Relaxed crystal structures

LiBe3BO5 (P1), relaxed in r2SCAN:
{"group": "P1", "cell": {"a": 7.178, "b": 4.692, "c": 4.384, "alpha": 90.06, "beta": 89.94, "gamma": 109.02}, "sites": [["B", "1a", 0, 0, 0], ["Li", "1a", 0.1979, 0.5959, 0.0134], ["Be", "1a", 0.3989, 0.2095, 0.0144], ["Be", "1a", 0.6028, 0.8003, 0.0062], ["Be", "1a", 0.7979, 0.3816, -0.0078], ["Be", "1a", -0.003, 0.3145, 0.5012], ["Be", "1a", 0.2009, 0.9416, 0.503], ["B", "1a", 0.3983, 0.5428, 0.5008], ["Be", "1a", 0.5978, 0.1312, 0.5031], ["Li", "1a", 0.7974, 0.7252, 0.5142], ["O", "1a", 0.9762, 0.2763, 0.1287], ["O", "1a", 0.1859, 0.9716, 0.132], ["O", "1a", 0.4264, 0.5347, 0.1672], ["O", "1a", 0.5914, 0.1246, 0.1284], ["O", "1a", 0.8183, 0.7402, 0.0764], ["O", "1a", 0.0233, 0.0164, 0.6641], ["O", "1a", 0.2096, 0.5976, 0.5726], ["O", "1a", 0.4009, 0.2355, 0.6281], ["O", "1a", 0.5591, 0.7863, 0.6361], ["O", "1a", 0.7988, 0.3504, 0.63]]}

LiBe3BO5 (P1), relaxed in PBEsol:
{"group": "P1", "cell": {"a": 7.185, "b": 4.696, "c": 4.389, "alpha": 90.05, "beta": 89.94, "gamma": 109.02}, "sites": [["B", "1a", 0, 0, 0], ["Li", "1a", 0.1979, 0.5958, 0.0127], ["Be", "1a", 0.3987, 0.2094, 0.0141], ["Be", "1a", 0.6032, 0.8005, 0.0062], ["Be", "1a", 0.7975, 0.3815, -0.0076], ["Be", "1a", -0.0028, 0.3144, 0.5011], ["Be", "1a", 0.2014, 0.9419, 0.503], ["B", "1a", 0.3981, 0.5423, 0.5008], ["Be", "1a", 0.5975, 0.1312, 0.5032], ["Li", "1a", 0.7973, 0.7256, 0.5136], ["O", "1a", 0.976, 0.2762, 0.1286], ["O", "1a", 0.1857, 0.9716, 0.1319], ["O", "1a", 0.4267, 0.5348, 0.1672], ["O", "1a", 0.5912, 0.1246, 0.1282], ["O", "1a", 0.8184, 0.7401, 0.0763], ["O", "1a", 0.0235, 0.0165, 0.6641], ["O", "1a", 0.2095, 0.5974, 0.5723], ["O", "1a", 0.4009, 0.2359, 0.6279], ["O", "1a", 0.5589, 0.7865, 0.6362], ["O", "1a", 0.7987, 0.3503, 0.6299]]}
